Relaxed structures: Rh(111) on Sr-ended SrSnO3(010) (orthorhombic perovskite structure)

The metal film is strained to fit the substrate, and the learned potential PET-MAD placed it. DFT then relaxed the substrate's upper half and the film's two nearest planes, with the rest of the film rigid.

The substrate's slab alone (72 O, 24 Sn and 24 Sr atoms), relaxed in r2SCAN+rVV10:
120
Lattice="5.7032 5.7132 0 -11.4064 5.7132 0 0 0 34.2861" pbc="T T F"
O -4.503 4.08 5.502
O 1.2 4.08 5.502
O -9.755 6.936 5.5
O -4.052 6.936 5.5
O 1.652 6.936 5.5
O -4.503 9.793 5.502
Sn -2.902 2.876 5.772
Sn 2.801 2.876 5.772
Sn -11.355 5.733 5.772
Sn -5.652 5.733 5.772
Sn 0.051 5.733 5.772
Sn -2.902 8.59 5.772
O -1.3 1.556 5.961
O -7.255 4.413 5.962
O -1.552 4.413 5.962
O 4.151 4.413 5.962
O -7.003 7.27 5.961
O -1.299 7.27 5.961
Sr -5.745 2.99 7.699
Sr -0.042 2.99 7.699
Sr -8.513 5.846 7.699
Sr -2.81 5.846 7.699
Sr 2.893 5.846 7.699
Sr -5.745 8.704 7.699
O -3.213 2.801 7.757
O 2.49 2.801 7.757
O -11.046 5.659 7.757
O -5.343 5.659 7.757
O 0.36 5.659 7.757
O -3.213 8.514 7.757
O -1.24 1.611 9.466
O -7.317 4.468 9.465
O -1.613 4.468 9.465
O 4.09 4.468 9.465
O -6.943 7.324 9.466
O -1.24 7.324 9.466
Sn -2.848 2.853 9.778
Sn -5.708 5.709 9.778
Sn -0.005 5.71 9.778
Sn 5.698 5.71 9.778
Sn -8.551 8.566 9.778
Sn -2.848 8.566 9.778
O -4.469 4.093 10.038
O 1.234 4.093 10.038
O -9.791 6.95 10.038
O -4.087 6.95 10.038
O 1.616 6.95 10.038
O -4.469 9.806 10.038
Sr 0.031 2.703 11.784
O -2.467 2.931 11.784
Sr -8.586 5.56 11.784
Sr -2.883 5.56 11.784
Sr 2.82 5.56 11.784
O -6.088 5.788 11.784
O -0.384 5.788 11.784
O 5.319 5.788 11.784
Sr -5.672 8.416 11.784
Sr 0.031 8.416 11.784
O -8.171 8.644 11.784
O -2.467 8.644 11.784
O -4.465 4.099 13.518
O 1.238 4.099 13.518
O -9.793 6.955 13.518
O -4.09 6.955 13.518
O 1.613 6.955 13.518
O -4.465 9.812 13.518
Sn -0.002 0.001 13.804
Sn -2.85 2.857 13.804
Sn 2.853 2.857 13.804
Sn -5.705 5.714 13.804
Sn -0.002 5.714 13.804
Sn -2.85 8.57 13.804
O -1.236 1.617 14.075
O -7.319 4.473 14.075
O -1.616 4.473 14.075
O 4.087 4.473 14.075
O -6.939 7.33 14.075
O -1.236 7.33 14.075
O -3.214 2.777 15.823
O 2.489 2.777 15.823
Sr -5.727 3.015 15.803
Sr -0.024 3.015 15.803
O -11.045 5.634 15.823
O -5.341 5.634 15.823
O 0.362 5.634 15.823
Sr -8.531 5.871 15.803
Sr -2.828 5.871 15.803
Sr 2.875 5.871 15.803
O -3.214 8.491 15.823
Sr -5.727 8.728 15.803
O -1.182 1.662 17.58
O -7.373 4.518 17.58
O -1.67 4.518 17.58
O 4.033 4.518 17.58
O -6.885 7.375 17.58
O -1.182 7.375 17.58
Sn -2.861 2.842 17.861
Sn -5.694 5.699 17.861
Sn 0.009 5.699 17.861
Sn -8.564 8.555 17.861
Sn -2.861 8.555 17.861
Sn -5.694 11.412 17.861
O -4.538 4.017 18.068
O 1.165 4.017 18.068
O -9.721 6.873 18.068
O -4.018 6.873 18.068
O 1.686 6.873 18.068
O -4.538 9.73 18.068
Sr -0.09 2.662 19.707
Sr -8.466 5.519 19.707
Sr -2.763 5.519 19.707
Sr 2.941 5.519 19.707
Sr -5.793 8.375 19.707
Sr -0.09 8.375 19.707
O -2.557 2.951 19.871
O -5.998 5.807 19.871
O -0.295 5.807 19.871
O 5.409 5.807 19.871
O -8.261 8.664 19.871
O -2.557 8.664 19.871

The strained film alone (60 Rh atoms), relaxed in r2SCAN+rVV10:
60
Lattice="5.7032 5.7132 0 -11.4064 5.7132 0 0 0 34.2861" pbc="T T F"
Rh -2.211 1.181 22.193
Rh -0.31 3.086 22.193
Rh -2.971 3.848 22.193
Rh -5.633 4.609 22.193
Rh 1.591 4.99 22.193
Rh -8.294 5.371 22.193
Rh -1.07 5.752 22.193
Rh -10.956 6.133 22.193
Rh -3.732 6.514 22.193
Rh -6.393 7.276 22.193
Rh 0.831 7.656 22.193
Rh -9.055 8.037 22.193
Rh -1.831 8.418 22.193
Rh -4.492 9.18 22.193
Rh -7.154 9.942 22.193
Rh 0.815 1.954 24.318
Rh -1.846 2.716 24.318
Rh -4.508 3.478 24.318
Rh 2.717 3.859 24.318
Rh -7.169 4.24 24.318
Rh 0.055 4.62 24.318
Rh -9.831 5.001 24.318
Rh -2.606 5.382 24.318
Rh 4.618 5.763 24.318
Rh -5.268 6.144 24.318
Rh 1.956 6.525 24.318
Rh -7.929 6.906 24.318
Rh -0.705 7.287 24.318
Rh -3.367 8.048 24.318
Rh -6.028 8.81 24.318
Rh -0.722 1.592 26.424
Rh -3.383 2.354 26.424
Rh -6.045 3.116 26.424
Rh 1.18 3.497 26.424
Rh -1.482 4.258 26.424
Rh -4.143 5.02 26.424
Rh 3.081 5.401 26.424
Rh -6.805 5.782 26.424
Rh 0.419 6.163 26.424
Rh -9.466 6.544 26.424
Rh -2.242 6.925 26.424
Rh -4.904 7.686 26.424
Rh -7.565 8.448 26.424
Rh -3.003 9.591 26.424
Rh -5.664 10.352 26.424
Rh 0.419 0.45 28.611
Rh -2.242 1.211 28.611
Rh 2.32 2.354 28.611
Rh -0.341 3.116 28.611
Rh -3.003 3.878 28.611
Rh 4.221 4.258 28.611
Rh -5.664 4.639 28.611
Rh 1.56 5.02 28.611
Rh -8.326 5.401 28.611
Rh -1.102 5.782 28.611
Rh -3.763 6.544 28.611
Rh -6.425 7.305 28.611
Rh 0.799 7.686 28.611
Rh -1.862 8.448 28.611
Rh -4.524 9.21 28.611
